Relaxed structures: P63/mmc Ta2GaC(0001) on P63/mmc WS2(0001)

1 cell of Ta2GaC(0001) on 1 of WS2(0001), with [2-1-10] along [11-20]; the film is strained by +2.3% and +2.3% in the plane and −2.3% along its normal. The learned potential PET-MAD placed the film on the substrate, for up to three pairs of terminations. DFT then relaxed up to 6 Å on each side of the interface, with the rest of the substrate held and the rest of the film rigid, and the same atoms of each slab alone.

The interface (2 C, 2 Ga, 8 S, 4 Ta and 4 W atoms), relaxed in r2SCAN+rVV10:
20
Lattice="3.1674 0 0 -1.5837 2.7431 0 0 0 50.4" pbc="T T F"
S 1.585 0.913 7.561
W -0.001 1.827 9.123
S 1.584 0.914 10.685
S 0 1.829 13.738
W 1.584 0.914 15.3
S 0 1.829 16.861
S 1.584 0.914 19.947
W 0 1.829 21.509
S 1.584 0.914 23.071
S -0.007 1.839 26.115
W 1.578 0.925 27.672
S -0.008 1.841 29.267
Ta -0.004 1.84 31.772
C 1.576 0.928 32.922
Ta 3.157 0.015 34.131
Ga -0.003 1.838 36.253
Ta -0.003 0.014 38.365
C 1.583 0.927 39.583
Ta -0.002 1.843 40.786
Ga 0 0.008 42.878

The strained slab of P63/mmc Ta2GaC(0001) alone (2 C, 2 Ga and 4 Ta atoms), relaxed in r2SCAN+rVV10:
8
Lattice="3.1674 0 0 -1.5837 2.7431 0 0 0 25.6" pbc="T T F"
Ta -0.001 1.836 7.263
C 1.573 0.927 8.395
Ta 3.15 0.017 9.61
Ga -0.011 1.84 11.74
Ta 3.155 0.017 13.851
C 1.574 0.929 15.069
Ta -0.011 1.845 16.273
Ga 3.158 0.01 18.365
